Relaxed structures: amorphous SiO2/HfO2 with an oxide layer of 50% Ge and 50% V

Each slab has the added oxide between SiO2 below and HfO2 above. Learned potentials melted, quenched and relaxed it. DFT then relaxed only its middle, for up to 12 steps.

A slab (Ge4Hf24O114Si24V4), relaxed in r2SCAN:
170
Lattice="10.5 0 0 0 10.5 0 0 0 29" pbc="T T F"
O 1.223 1.496 5.084
O 0.797 4.043 5.077
O 8.543 4.627 5.053
O 10.306 6.548 5.075
O 5.775 4.204 5.314
O 3.434 2.932 5.369
O 0.224 9.252 5.413
Si 10.056 5 5.558
Si 1.808 2.898 5.693
Si 1.114 0.074 5.866
Si 7.151 4.893 5.877
O 6.842 6.506 5.909
O 2.092 7.518 5.905
O 2.669 10.062 5.919
Si 0.482 7.724 5.957
O 4.549 8.046 6.215
Si 4.738 3.371 6.271
Si 3.081 8.616 6.553
Si 5.918 7.465 6.846
O 5.706 2.26 7.042
O 0.391 0.531 7.234
O 10.038 4.964 7.189
O 1.788 3.089 7.331
O 7.397 4.171 7.324
O 6.677 8.809 7.328
O 8.363 1.619 7.419
O 4.088 4.281 7.468
O 0.072 7.45 7.533
Si 7.131 2.637 7.809
Si 9.507 0.617 8.041
O 5.611 6.534 8.139
O 2.691 8.867 8.118
O 8.942 9.605 8.146
Si 2.647 4.184 8.203
O 1.87 5.605 8.193
Si 0.286 5.98 8.213
Si 7.537 9.067 8.674
O 7.683 7.568 9.311
O 6.718 2.397 9.39
O 9.763 1.413 9.455
O 6.974 10.312 9.462
O 2.895 3.429 9.567
O 10.264 5.644 9.676
Si 6.243 6.887 9.665
Si 2.247 9.198 9.66
O 1.554 0.124 10.06
Si 6.784 1.104 10.396
O 1.291 8.057 10.4
O 3.637 9.365 10.407
O 6.228 5.517 10.534
O 5.698 8.094 10.662
Si 9.504 1.96 10.955
O 9.737 3.571 11.145
Si 0.108 4.947 11.105
Si 2.853 3.52 11.152
O 5.565 0.454 11.273
O 9.03 8.771 11.331
Si 4.955 9.412 11.286
O 8.003 1.51 11.386
O 1.665 4.591 11.44
Si 1.575 0.771 11.57
O 4.34 3.908 11.622
O 2.522 2.063 11.723
Ge 0.074 7.891 11.687
O 0.056 1.197 11.926
Si 5.55 4.939 11.897
O 10.283 6.198 12.091
O 4.826 6.226 12.593
O 2.107 10.217 12.661
O 6.594 4.274 12.928
O 4.556 9.228 12.854
Ge 8.762 8.988 13.093
O 0.005 8.657 13.326
O 2.524 7.686 13.355
Si 3.058 9.246 13.502
O 7.947 7.537 13.654
O 7.904 10.387 13.658
V 3.592 6.342 13.806
O 2.864 4.892 14.083
Si 6.618 3.939 14.549
O 7.571 2.608 14.741
V 7.404 0.872 15.061
O 5.146 3.792 15.147
V 8.374 6.589 15.099
O 3.13 9.587 15.091
O 9.971 5.894 15.181
O 4.4 6.786 15.213
O 5.713 0.76 15.323
O 7.299 5.197 15.329
O 3.073 1.725 15.48
Hf 3.27 3.615 15.879
Ge 4.086 0.433 16.104
O 8.313 0.352 16.306
O 1.627 7.276 16.316
O 8.278 7.568 16.333
O 1.555 4.459 16.395
Ge 0.613 5.88 16.544
Hf 3.447 7.872 16.652
O 4.832 9.395 16.811
O 3.871 3.655 17.782
O 3.949 0.95 17.893
O 10.171 6.07 18.041
O 3.978 6.541 18.035
O 9.889 3.334 18.06
O 6.896 3.616 18.259
O 0.074 8.797 18.35
O 7.067 8.909 18.339
O 6.998 0.879 18.416
O 6.934 6.107 18.401
O 2.821 8.934 18.383
O 0.144 0.639 18.56
Hf 5.282 4.864 18.631
Hf 8.743 10.098 18.638
Hf 8.592 4.687 18.651
Hf 5.441 10.108 18.666
V 1.418 9.797 19.11
Hf 3.475 2.255 19.599
Hf 10.431 2.361 19.675
O 1.753 3.144 19.773
Hf 10.416 7.285 19.796
Hf 6.99 7.518 19.806
Hf 6.925 2.271 19.854
Hf 3.414 7.39 19.88
O 5.132 8.595 19.963
O 2.054 0.619 20.136
O 5.114 3.417 20.053
O 8.773 8.606 20.062
O 8.689 0.858 20.239
O 8.626 3.434 20.229
O 8.758 6.082 20.25
O 1.722 6.263 20.188
O 5.16 0.881 20.265
O 5.071 6.082 20.289
O 1.438 8.735 20.432
O 3.44 1.991 21.923
O 6.945 1.991 21.924
O 10.433 1.994 21.929
O 3.449 7.245 21.929
O 6.944 7.244 21.933
O 10.443 7.246 21.937
O 3.444 4.717 22.114
O 6.943 4.716 22.123
O 10.441 4.72 22.127
O 3.44 9.965 22.122
O 6.943 9.963 22.125
O 10.439 9.966 22.129
Hf 1.689 0.583 22.412
Hf 5.192 0.579 22.406
Hf 8.689 0.583 22.413
Hf 1.694 5.836 22.413
Hf 5.194 5.835 22.411
Hf 8.691 5.836 22.419
Hf 3.442 3.248 23.505
Hf 6.94 3.243 23.51
Hf 10.44 3.248 23.513
Hf 3.442 8.497 23.516
Hf 6.941 8.496 23.519
Hf 10.441 8.499 23.523
O 1.689 1.956 23.88
O 5.192 1.952 23.875
O 8.687 1.953 23.886
O 1.695 4.396 23.935
O 5.189 4.394 23.936
O 8.689 4.395 23.943
O 1.7 7.204 23.888
O 5.192 7.201 23.889
O 8.69 7.203 23.895
O 1.691 9.647 23.943
O 5.191 9.645 23.939
O 8.689 9.647 23.947

A slab (Ge4Hf24O114Si24V4), relaxed in r2SCAN:
170
Lattice="10.5 0 0 0 10.5 0 0 0 30" pbc="T T F"
O 4.267 8.167 5.429
O 5.078 5.465 5.483
O 4.216 2.88 5.557
O 3.462 0.288 5.672
O 9.48 2.924 5.869
O 6.843 3.628 5.921
O 1.594 2.156 5.951
Si 5.203 6.975 6.108
O 1.657 8.867 6.068
Si 3.172 1.799 6.228
Si 5.261 3.991 6.183
O 6.788 7.422 6.211
Si 3.259 9.254 6.179
O 10.28 0.239 6.304
O 8.656 5.58 6.392
O 9.494 8.159 6.44
Si 0.085 1.847 6.5
Si 8.335 3.964 6.496
Si 0.212 9.227 6.792
Si 8.275 7.118 6.872
O 4.516 6.729 7.548
O 3.715 9.208 7.75
O 3.427 1.845 7.839
O 4.916 3.97 7.795
O 0.013 2.103 8.102
O 8.313 3.641 8.077
O 0.502 9.185 8.41
O 8.092 7.309 8.492
Si 3.869 7.798 8.547
Si 4.4 2.756 8.768
Si 9.313 2.744 8.97
O 2.362 7.375 8.975
O 5.733 1.923 9.163
Si 1.119 8.218 9.52
O 8.288 1.748 9.805
O 10.497 7.109 9.871
Si 8.88 7.229 9.911
O 10.15 3.677 9.982
O 4.636 7.848 9.967
O 3.674 3.307 10.114
Si 6.814 2.229 10.37
O 8.587 8.655 10.592
O 1.625 9.246 10.65
O 8.37 5.973 10.769
O 7.111 3.742 10.918
O 3.701 5.669 11.251
Si 4.298 7.156 11.415
Si 0.194 3.383 11.476
Si 3.251 4.128 11.469
O 3.97 10.431 11.488
O 6.108 1.569 11.67
O 0.316 1.791 11.746
O 1.632 4.078 11.665
Si 8.092 4.729 11.759
Si 2.631 9.546 11.881
O 6.703 9.698 11.928
O 5.739 7.103 12.115
Si 8.225 9.178 12.061
Si 5.44 0.185 12.181
O 3.262 8.088 12.275
O 9.451 4.013 12.356
O 9.384 10.189 12.556
O 3.955 3.459 12.787
Si 0.181 0.629 12.88
O 1.613 10.303 12.929
O 7.359 5.344 13.077
O 8.142 7.898 13.063
Si 6.886 6.887 13.205
O 5.077 0.011 13.759
O 10.356 1.389 14.274
O 3.917 5.639 14.255
Ge 4.375 3.852 14.481
O 6.231 7.238 14.648
O 5.625 2.546 14.737
O 0.742 4.254 14.957
Ge 5.417 0.899 15.2
V 4.765 6.639 15.393
Hf 9.935 2.862 15.502
O 5.603 4.756 15.637
O 3.621 7.857 15.571
O 3.168 3.506 15.743
O 8.216 3.881 15.65
O 6.835 0.162 15.914
O 3.983 0.661 16.194
Si 1.789 4.237 16.178
V 6.819 3.999 16.645
O 1.916 9.277 16.828
O 9.304 9.552 16.785
O 1.919 5.661 16.94
Ge 8.156 0.396 17.047
O 9.148 1.779 16.983
O 7.303 7.708 17.024
O 9.785 6.457 17.073
O 0.956 3.15 17.17
O 4.777 6.465 17.204
V 8.856 7.894 17.253
V 3.099 10.271 17.399
O 6.323 2.58 17.553
Hf 2.898 7.291 17.569
O 7.004 5.09 17.889
O 4.104 9.08 18.191
O 7.511 0.207 18.69
O 2.18 0.565 18.665
O 1.269 7.732 18.869
O 4.767 1.029 19.027
O 4.663 4.029 19.011
O 9.504 4.227 18.957
Hf 0.057 6.083 18.972
O 9.145 7.916 19.049
O 10.147 0.865 19.243
Hf 0.511 2.797 19.205
Hf 5.474 6.021 19.17
O 3.436 6.293 19.217
Ge 5.618 2.567 19.301
O 6.31 7.836 19.453
Hf 0.673 9.583 19.536
Hf 5.79 9.725 19.48
O 1.393 4.741 19.653
O 7.205 2.582 20.181
O 2.087 2.543 20.415
Hf 8.571 0.756 20.537
Hf 3.263 4.449 20.524
O 7.191 5.813 20.504
Hf 3.244 0.85 20.602
Hf 8.407 4.266 20.625
Hf 8.009 7.732 20.717
O 9.698 6.118 20.899
O 7.25 9.681 20.918
O 1.902 9.897 20.898
O 4.586 2.597 21.014
O 9.72 2.602 21.017
O 9.74 9.529 20.995
O 4.621 9.835 21.02
O 4.713 5.743 21.105
O 3.376 0.832 22.683
O 8.626 0.829 22.684
O 3.376 4.33 22.685
O 8.623 4.331 22.685
O 3.376 7.831 22.683
O 8.626 7.827 22.683
O 0.656 0.828 22.883
O 5.903 0.831 22.884
O 0.654 4.325 22.884
O 5.904 4.334 22.884
O 0.654 7.829 22.881
O 5.905 7.832 22.882
Hf 4.793 2.582 23.168
Hf 10.043 2.577 23.169
Hf 4.792 6.083 23.169
Hf 10.043 6.078 23.168
Hf 4.793 9.58 23.168
Hf 10.044 9.579 23.168
Hf 2.132 0.827 24.271
Hf 7.379 0.83 24.271
Hf 2.129 4.326 24.271
Hf 7.378 4.331 24.272
Hf 2.129 7.827 24.27
Hf 7.381 7.829 24.27
O 3.427 2.578 24.641
O 8.674 2.579 24.64
O 3.427 6.081 24.642
O 8.678 6.082 24.643
O 3.427 9.579 24.641
O 8.676 9.582 24.64
O 0.986 2.576 24.696
O 6.233 2.583 24.696
O 0.987 6.077 24.693
O 6.236 6.083 24.695
O 0.986 9.577 24.695
O 6.235 9.58 24.695

A slab (Ge4Hf24O114Si24V4), relaxed in r2SCAN:
170
Lattice="10.5 0 0 0 10.5 0 0 0 30" pbc="T T F"
O 6.141 0.869 5.437
O 5.346 5.989 5.615
O 4.824 8.987 5.558
O 8.602 1.873 5.724
O 6.362 3.542 5.664
O 3.577 0.885 6.057
Si 7.016 2.098 6.064
Si 4.957 0.007 6.165
O 0.947 1.643 6.198
O 10.083 3.88 6.187
O 9.335 6.486 6.248
Si 5.143 7.518 6.225
O 1.465 5.712 6.291
Si 9.977 2.309 6.533
Si 5.979 4.816 6.594
Si 10.425 5.354 6.743
O 6.708 7.78 6.705
O 1.809 9.721 6.85
Si 2.174 0.802 6.878
Si 7.979 6.825 7.123
O 3.753 7.246 7.088
O 7.331 5.355 7.313
Si 2.366 6.455 7.442
O 6.782 2.084 7.677
O 5.356 10.391 7.763
O 5.014 4.557 7.874
O 1.222 7.476 7.987
O 9.706 1.882 8.079
Si 1.21 9.049 8.197
O 10.347 5.186 8.359
O 8.545 7.534 8.443
Si 6.513 0.741 8.534
O 2.41 1.189 8.474
O 10.334 9.829 8.473
O 2.702 5.34 8.569
O 7.905 10.429 8.552
Si 9.359 0.531 8.914
Si 4.13 4.897 9.19
O 1.845 9.162 9.719
Si 2.807 2.043 9.846
O 3.714 3.414 9.773
O 6.147 1.199 10
Si 10.159 4.892 9.961
Si 8.507 7.338 10.06
O 4.747 6.016 10.163
O 9.609 3.422 10.315
O 8.969 5.855 10.433
O 9.598 0.855 10.458
O 1.4 2.286 10.564
O 6.991 7.376 10.665
O 9.558 8.391 10.725
O 3.681 1.137 10.859
Si 10.356 2.175 11.01
O 0.941 5.132 10.97
Ge 0.743 8.781 11.036
Si 5.233 1.153 11.311
Si 5.763 6.543 11.341
O 1.575 7.516 11.925
O 5.455 10.226 12.009
O 6.13 5.154 12.101
O 5.725 2.421 12.194
O 0.843 10.056 12.2
O 5.07 7.603 12.365
O 10.213 2.135 12.596
V 1.127 5.962 12.576
Si 5.609 3.851 12.943
Si 4.931 9.091 13.024
O 10.192 6.101 13.207
O 8.03 0.195 13.267
O 4.046 3.99 13.301
O 3.419 9.371 13.477
Ge 1.772 9.877 13.669
O 1.477 3.528 13.773
Si 0.592 2.187 13.937
O 2.343 5.787 13.928
O 1.696 1.026 14.213
O 6.471 3.875 14.308
Si 2.812 4.269 14.294
O 5.896 9.302 14.342
V 7.351 10.3 14.625
O 1.045 8.833 14.838
O 10.067 2.273 15.153
O 8.541 9.258 15.522
O 7.248 1.201 15.639
O 7.515 6.784 15.737
O 3.286 3.715 15.769
Hf 6.807 4.852 15.931
O 8.815 4.474 16.158
O 3.021 7.253 16.379
Hf 8.734 2.253 16.525
V 8.421 7.913 16.55
O 5.194 5.74 16.616
Hf 1.458 8.34 16.665
O 10.022 7.211 16.843
O 1.141 4.59 16.912
O 9.583 0.66 17.326
O 2.224 9.999 17.298
O 6.859 3.498 17.437
Ge 2.57 3.651 17.388
Si 4.068 6.551 17.362
Hf 9.949 5.167 17.626
O 7.75 8.228 18.082
O 3.187 5.397 18.26
O 4.836 0.387 18.394
O 1.492 2.409 18.385
O 3.852 2.801 18.385
O 9.388 3.244 18.392
O 4.561 7.556 18.508
Hf 2.737 0.655 18.799
O 1.3 7.47 18.761
O 7.53 1.39 18.967
O 8.278 5.677 19.012
Hf 9.513 0.649 19.234
Hf 7.545 3.82 19.229
V 6.084 0.566 19.472
O 0.536 4.978 19.514
O 0.894 0.048 19.563
Ge 2.045 5.934 19.592
O 9.295 9.33 19.98
O 5.908 4.353 20.143
Hf 8.045 7.627 20.079
O 3.049 9.598 20.145
O 6.309 9.526 20.179
Hf 0.981 3.099 20.288
Hf 4.276 3.356 20.334
Hf 4.569 8.293 20.306
Hf 0.856 8.676 20.357
O 2.642 4.489 20.593
O 5.621 1.668 20.691
O 2.658 1.888 20.725
O 9.844 1.993 20.752
O 2.713 7.1 20.775
O 6.229 7.082 20.805
O 9.855 7.122 20.821
O 0.954 3.046 22.435
O 4.447 3.049 22.433
O 7.955 3.046 22.432
O 0.952 8.296 22.43
O 4.447 8.298 22.43
O 7.955 8.296 22.427
O 0.956 0.519 22.624
O 4.455 0.523 22.624
O 7.957 0.521 22.625
O 0.958 5.768 22.626
O 4.455 5.772 22.625
O 7.957 5.77 22.619
Hf 2.705 1.64 22.917
Hf 6.207 1.638 22.916
Hf 9.707 1.637 22.917
Hf 2.705 6.889 22.916
Hf 6.207 6.888 22.911
Hf 9.708 6.887 22.913
Hf 0.956 4.303 24.019
Hf 4.455 4.305 24.016
Hf 7.957 4.304 24.012
Hf 0.956 9.551 24.014
Hf 4.455 9.555 24.014
Hf 7.956 9.55 24.013
O 2.707 0.204 24.444
O 6.206 0.202 24.442
O 9.707 0.201 24.444
O 2.705 3.013 24.389
O 6.205 3.013 24.384
O 9.706 3.01 24.387
O 2.708 5.455 24.446
O 6.209 5.454 24.439
O 9.705 5.453 24.441
O 2.703 8.262 24.385
O 6.206 8.262 24.379
O 9.705 8.259 24.382

A slab (Ge4Hf24O114Si24V4), relaxed in r2SCAN:
170
Lattice="10.5 0 0 0 10.5 0 0 0 30" pbc="T T F"
O 1.266 4.502 5.456
O 9.204 5.132 5.633
O 0.423 7.21 5.565
O 2.024 1.841 5.782
O 6.231 4.824 5.821
O 1.295 9.807 5.849
O 7.524 7.031 5.89
Si 0.225 5.643 6.021
O 9.134 9.117 6.004
O 6.347 9.361 5.971
O 3.734 3.728 6.165
Si 7.704 5.474 6.228
Si 2.143 3.384 6.285
Si 0.193 8.676 6.289
O 3.873 10.435 6.373
Si 2.305 0.413 6.515
Si 7.675 8.526 6.451
Si 4.957 4.532 6.849
Si 5.14 9.681 7.046
O 4.251 5.845 7.488
O 0.579 5.734 7.614
O 1.551 3.405 7.827
O 7.866 5.01 7.776
O 4.654 8.32 7.785
O 0.396 8.59 7.881
O 2.048 0.667 8.099
O 5.615 3.677 8.066
O 7.579 8.41 8.077
O 5.914 10.472 8.248
O 7.849 2.363 8.515
Si 7.139 3.821 8.595
Si 4.088 7.032 8.575
Si 1.022 4.642 8.739
O 2.556 7.418 8.926
Si 7.001 9.549 9.071
O 10.356 1.418 9.185
Si 1.189 8.236 9.229
O 8.298 10.435 9.329
Si 1.276 0.688 9.485
Si 8.787 1.425 9.565
O 10.189 4.616 9.688
O 2.227 4.944 9.791
O 4.889 6.699 9.904
O 1.292 9.646 10.031
O 0.2 7.268 10.077
O 7.071 4.261 10.158
O 6.447 9.04 10.479
O 2.082 1.565 10.561
Si 10.123 5.914 10.731
O 8.75 1.544 11.214
O 8.61 6.115 11.224
Si 2.187 5.061 11.428
Si 7.345 5.133 11.483
Si 4.727 6.706 11.513
O 0.695 5.495 11.875
O 3.314 6.081 11.933
O 6.04 5.924 12.003
Si 5.898 9.267 11.979
Si 1.994 2.159 12.057
O 2.547 3.66 12.09
O 5.266 0.218 12.188
O 4.721 8.176 12.165
O 0.416 2.183 12.466
Si 9.474 1.448 12.687
O 7.724 4.21 12.738
O 3.083 1.4 12.979
O 5.641 2.595 13.004
O 7.083 9.002 13.055
Si 4.679 1.294 13.248
O 9.947 0.141 13.621
Si 7.074 3.043 13.629
O 8.284 1.955 13.665
O 0.45 6.869 14.102
O 4.861 0.885 14.791
V 7.195 8.492 14.761
O 1.119 1.956 15.011
O 5.909 7.267 15.117
O 8.634 7.944 15.082
Ge 0.26 0.386 15.165
O 6.849 3.432 15.176
O 1.495 9.698 15.312
O 1.645 4.613 15.356
V 1.137 6.366 15.42
O 2.532 7.364 15.795
O 9.575 3.662 15.893
O 6.896 9.765 15.878
V 0.744 3.308 15.998
Hf 5.375 0.346 16.583
Ge 5.591 6.402 16.562
Ge 2.332 8.896 16.603
O 0.051 6.561 16.743
O 10.112 0.602 16.765
Hf 7.811 3.591 16.854
O 4.082 5.668 16.911
O 3.896 9.523 16.936
O 7.075 5.515 17.038
O 6.713 1.886 17.52
O 3.921 1.641 17.576
O 1.079 2.925 17.619
O 5.611 7.386 18.156
O 1.498 8.485 18.155
O 9.011 2.812 18.385
Hf 10.4 1.35 18.609
O 5.899 10.164 18.593
O 8.966 5.303 18.748
Hf 0.03 6.744 18.724
O 8.757 7.836 18.714
O 1.862 5.633 18.817
O 1.921 0.532 18.91
Hf 3.827 6.209 18.859
O 8.613 0.307 18.979
O 5.468 4.953 18.96
V 3.535 1.372 19.143
Hf 7.251 6.429 19.067
Ge 6.955 1.107 19.209
O 5.245 1.742 19.776
O 3.169 2.883 19.841
O 3.624 7.98 19.921
Hf 1.818 9.314 20.095
O 7.314 2.656 20.243
O 0.261 2.785 20.22
Hf 8.995 3.865 20.182
Hf 5.362 9.091 20.193
Hf 8.845 9.2 20.231
Hf 1.704 4.217 20.274
O 0.217 8.043 20.32
Hf 5.47 3.667 20.383
O 6.97 7.916 20.465
O 0.073 0.008 20.589
O 3.646 10.464 20.618
O 7.198 5.144 20.727
O 3.625 5.179 20.721
O 0.05 5.339 20.712
O 7.032 10.48 20.783
O 1.859 4.086 22.357
O 5.363 4.078 22.36
O 8.859 4.081 22.357
O 1.854 9.332 22.357
O 5.361 9.329 22.362
O 8.851 9.332 22.36
O 1.858 6.609 22.543
O 8.855 6.606 22.547
O 1.86 1.357 22.558
O 5.36 1.353 22.565
O 8.858 1.357 22.561
O 5.357 6.603 22.55
Hf 0.107 0.242 22.846
Hf 0.106 5.491 22.835
Hf 3.605 5.489 22.841
Hf 7.107 5.487 22.841
Hf 3.607 0.242 22.853
Hf 7.108 0.239 22.854
Hf 1.86 2.828 23.943
Hf 5.361 2.824 23.947
Hf 8.861 2.828 23.945
Hf 1.856 8.073 23.936
Hf 5.358 8.07 23.941
Hf 8.856 8.071 23.939
O 0.109 4.117 24.308
O 3.607 4.116 24.312
O 7.111 4.115 24.315
O 0.102 9.362 24.311
O 3.602 9.36 24.315
O 7.105 9.359 24.32
O 0.111 1.676 24.374
O 3.609 1.676 24.379
O 7.111 1.674 24.382
O 0.107 6.921 24.363
O 3.604 6.921 24.367
O 7.106 6.919 24.367

A slab (Ge4Hf24O114Si24V4), relaxed in r2SCAN:
170
Lattice="10.5 0 0 0 10.5 0 0 0 30" pbc="T T F"
O 4.432 2.27 5.451
O 1.666 3.479 5.568
O 6.175 0.134 5.737
O 9.395 3.806 5.795
O 7.003 2.709 5.869
O 8.606 9.774 6.12
Si 5.783 1.675 6.178
Si 3.135 2.977 6.184
O 7.207 5.324 6.411
O 6.801 7.912 6.393
O 0.163 8.031 6.443
Si 0.353 3.848 6.52
Si 7.929 3.869 6.522
Si 7.053 9.508 6.563
O 0.58 0.2 6.677
O 3.737 4.37 6.749
O 2.503 6.864 6.896
Si 10.016 9.482 6.86
O 0.433 5.36 7.136
O 2.725 1.775 7.19
Si 6.63 6.561 7.298
Si 0.928 6.899 7.349
Si 3.577 5.791 7.495
O 5.041 6.431 7.587
Si 1.262 1.297 7.679
O 0.365 2.667 7.666
O 5.627 1.62 7.813
O 8.175 3.65 8.108
O 6.676 9.743 8.136
O 9.646 9.429 8.428
O 7.392 6.573 8.743
Si 6.426 0.661 8.87
O 2.892 5.455 8.927
O 0.65 7.372 8.905
O 1.536 0.612 9.108
O 7.923 1.244 9.133
Si 8.316 2.808 9.493
Si 10.214 8.514 9.642
O 9.869 3.016 9.913
O 5.571 0.387 10.21
Si 8.058 6.557 10.198
O 8.918 7.92 10.421
Si 2.824 4.961 10.484
O 9.159 5.417 10.475
O 5.24 8.264 10.632
O 3.184 9.772 10.599
Si 1.752 10.496 10.562
O 0.576 9.38 10.724
O 7.39 3.358 10.761
Si 10.272 4.306 10.82
O 1.212 5.048 10.765
Si 4.737 9.747 11.012
O 3.113 3.455 11.107
O 3.948 5.952 11.123
O 6.759 6.271 11.113
Si 5.273 6.863 11.424
O 1.791 1.185 11.657
O 10.088 3.597 12.248
Si 2.701 2.389 12.294
Si 7.109 3.641 12.362
O 5.603 4.202 12.641
O 4.928 9.929 12.601
O 4.036 1.809 13.007
O 5.286 7.023 13.035
O 7.281 2.248 13.137
O 7.98 4.81 13.169
O 1.77 2.98 13.493
Si 0.209 3.321 13.699
Si 4.464 0.437 13.779
Ge 5.258 5.455 13.815
O 9.123 7.282 13.854
O 3.6 5.211 14.331
O 2.442 7.652 14.343
O 0.082 4.822 14.386
Ge 8.944 5.608 14.353
O 0.553 9.499 14.364
O 9.78 2.29 14.521
O 8.456 10.012 14.612
O 3.136 10.438 14.573
O 5.721 0.566 14.831
Hf 7.983 1.442 14.761
V 9.57 8.728 14.793
O 6.24 5.57 15.235
Si 2.978 6.408 15.227
Ge 2.113 9.174 15.167
O 8.971 5.49 16.104
O 1.779 5.771 16.108
O 4.153 7.014 16.186
O 9.85 8.193 16.323
O 7.221 1.734 16.545
O 6.822 8.933 16.45
V 0.202 5.127 16.599
V 5.97 10.359 16.599
O 1.944 8.901 16.885
O 4.45 9.811 16.942
O 0.31 3.523 17.01
V 5.581 5.642 16.971
O 5.815 4.045 17.353
O 6.752 6.461 17.81
O 0.208 5.868 18.11
Hf 3.661 8.1 18.074
O 6.575 0.055 18.294
O 4.305 6.025 18.296
O 9.044 9.631 18.328
Hf 0.091 8.171 18.438
Hf 7.023 2.576 18.54
Hf 7.354 8.447 18.513
O 1.731 1.386 18.593
O 4.984 1.764 18.604
O 9.018 1.828 18.697
O 8.9 7.218 18.872
O 1.992 7.39 18.89
Hf 0.337 2.727 18.968
O 7.939 4.227 19.165
O 5.414 8.245 19.191
O 2.478 3.862 19.285
Ge 3.935 2.894 19.46
O 3.529 9.697 19.584
Hf 8.936 0.261 20.038
O 5.232 3.973 19.957
O 0.356 9.51 19.953
Hf 8.958 5.601 20.124
Hf 1.778 5.718 20.106
Hf 5.381 5.947 20.082
Hf 5.476 10.474 20.059
Hf 1.925 0.229 20.151
O 0.133 4.317 20.189
O 7.061 1.526 20.447
O 7.32 9.467 20.358
O 0.171 6.833 20.64
O 0.155 1.51 20.661
O 3.603 1.612 20.678
O 3.597 6.56 20.712
O 7.183 6.601 20.663
O 1.898 0.332 22.27
O 5.399 0.336 22.27
O 8.906 0.332 22.27
O 1.897 5.582 22.271
O 5.396 5.584 22.269
O 8.906 5.583 22.27
O 1.898 2.86 22.466
O 5.394 2.863 22.463
O 8.895 2.86 22.468
O 1.894 8.11 22.469
O 5.394 8.112 22.466
O 8.892 8.109 22.468
Hf 0.146 1.747 22.753
Hf 3.645 1.748 22.753
Hf 7.144 1.75 22.754
Hf 0.143 6.997 22.756
Hf 3.643 6.999 22.755
Hf 7.142 6.999 22.756
Hf 1.897 4.333 23.855
Hf 5.395 4.334 23.853
Hf 8.898 4.334 23.855
Hf 1.895 9.584 23.855
Hf 5.395 9.585 23.855
Hf 8.895 9.583 23.855
O 0.147 0.377 24.228
O 3.645 0.379 24.226
O 7.147 0.379 24.224
O 0.148 5.628 24.23
O 3.645 5.63 24.228
O 7.146 5.628 24.225
O 0.147 3.187 24.277
O 3.647 3.188 24.279
O 7.143 3.189 24.279
O 0.142 8.437 24.28
O 3.646 8.439 24.28
O 7.141 8.438 24.283
